Relaxed surfaces of UCoGa5 (P4/mmm)

Miller indices refer to the conventional cell with roughly a = 4.2 Å, c = 6.7 Å. A slab's termination, or an adsorbate's site, needn't be the most stable one. Unless it was free, the lattice is the bulk crystal's, which may come from another functional.

A (001) slab (4 Co, 20 Ga and 4 U atoms), relaxed in r2SCAN:
28
Lattice="5.9545 0 0 0 5.9545 0 0 0 28.9631" pbc="T T F"
Co 2.977 2.977 8.604
Ga 1.367 1.367 8.913
Ga 4.587 1.367 8.913
Ga 1.367 4.587 8.913
Ga 4.587 4.587 8.913
U 2.977 2.977 10.987
U 0 0 11.16
Ga 2.977 0 11.215
Ga 0 2.977 11.215
Ga 1.515 1.515 13.2
Ga 4.439 1.515 13.2
Ga 1.515 4.439 13.2
Ga 4.439 4.439 13.2
Co 0 0 14.434
Co 2.977 2.977 14.525
Ga 1.462 1.462 15.759
Ga 4.493 1.462 15.759
Ga 1.462 4.493 15.759
Ga 4.493 4.493 15.759
Ga 2.977 0 17.744
Ga 0 2.977 17.744
U 2.977 2.977 17.799
U 0 0 17.972
Ga 1.61 1.61 20.046
Ga 4.345 1.61 20.046
Ga 1.61 4.345 20.046
Ga 4.345 4.345 20.046
Co 0 0 20.355

A (001) slab with CH3 added as an adsorbate (1 C, 4 Co, 20 Ga, 3 H and 4 U atoms, net moment 0.2 μB), relaxed in r2SCAN with the first 19 atoms held:
32
Lattice="5.9545 0 0 0 5.9545 0 0 0 28.9631" pbc="T T F"
Co 2.977 2.977 7.354
Ga 1.367 1.367 7.663
Ga 4.587 1.367 7.663
Ga 1.367 4.587 7.663
Ga 4.587 4.587 7.663
U 2.977 2.977 9.737
U 0 0 9.91
Ga 2.977 0 9.965
Ga 0 2.977 9.965
Ga 1.515 1.515 11.95
Ga 4.439 1.515 11.95
Ga 1.515 4.439 11.95
Ga 4.439 4.439 11.95
Co 0 0 13.184
Co 2.977 2.977 13.275
Ga 1.462 1.462 14.509
Ga 4.493 1.462 14.509
Ga 1.462 4.493 14.509
Ga 4.493 4.493 14.509
Ga 0.031 2.997 16.521
Ga 2.96 5.924 16.522
U 3.005 2.949 16.575
U 5.933 0.024 16.686
Ga 1.623 1.558 18.733
Ga 4.407 4.326 18.728
Ga 1.578 4.384 18.724
Ga 4.325 1.63 18.823
Co 5.949 0.006 19.309
C 4.839 1.098 20.818
H 5.593 0.362 21.179
H 3.878 0.785 21.226
H 5.126 2.063 21.233

A (001) slab with CH3 added as an adsorbate (1 C, 4 Co, 20 Ga, 3 H and 4 U atoms, net moment 0.4 μB), relaxed in r2SCAN with the first 19 atoms held:
32
Lattice="5.9545 0 0 0 5.9545 0 0 0 28.9631" pbc="T T F"
Co 2.977 2.977 7.354
Ga 1.367 1.367 7.663
Ga 4.587 1.367 7.663
Ga 1.367 4.587 7.663
Ga 4.587 4.587 7.663
U 2.977 2.977 9.737
U 0 0 9.91
Ga 2.977 0 9.965
Ga 0 2.977 9.965
Ga 1.515 1.515 11.95
Ga 4.439 1.515 11.95
Ga 1.515 4.439 11.95
Ga 4.439 4.439 11.95
Co 0 0 13.184
Co 2.977 2.977 13.275
Ga 1.462 1.462 14.509
Ga 4.493 1.462 14.509
Ga 1.462 4.493 14.509
Ga 4.493 4.493 14.509
Ga 3.024 0.041 16.487
Ga 5.915 2.928 16.472
U 2.945 3.012 16.56
U 0.047 5.91 16.745
Ga 1.637 1.582 18.749
Ga 4.329 1.597 18.774
Ga 4.419 4.272 18.756
Co 0.001 5.95 19.013
Ga 1.68 4.314 19.281
C 2.063 4.037 21.237
H 2.776 3.232 21.414
H 1.126 3.801 21.745
H 2.459 4.962 21.656

A (001) slab with CH3 added as an adsorbate (1 C, 4 Co, 20 Ga, 3 H and 4 U atoms, net moment 0.4 μB), relaxed in r2SCAN with the first 19 atoms held:
32
Lattice="5.9545 0 0 0 5.9545 0 0 0 28.9631" pbc="T T F"
Co 2.977 2.977 7.354
Ga 1.367 1.367 7.663
Ga 4.587 1.367 7.663
Ga 1.367 4.587 7.663
Ga 4.587 4.587 7.663
U 2.977 2.977 9.737
U 0 0 9.91
Ga 2.977 0 9.965
Ga 0 2.977 9.965
Ga 1.515 1.515 11.95
Ga 4.439 1.515 11.95
Ga 1.515 4.439 11.95
Ga 4.439 4.439 11.95
Co 0 0 13.184
Co 2.977 2.977 13.275
Ga 1.462 1.462 14.509
Ga 4.493 1.462 14.509
Ga 1.462 4.493 14.509
Ga 4.493 4.493 14.509
Ga 2.911 0 16.394
Ga 0.048 2.977 16.543
U 3.026 2.977 16.543
U 5.915 0 16.769
Ga 1.724 1.556 18.731
Ga 1.724 4.399 18.731
Co 0.038 0 19.001
Ga 4.421 1.703 19.014
Ga 4.421 4.252 19.014
C 4.567 2.977 20.868
H 5.593 2.977 21.227
H 4.037 2.112 21.285
H 4.037 3.842 21.285
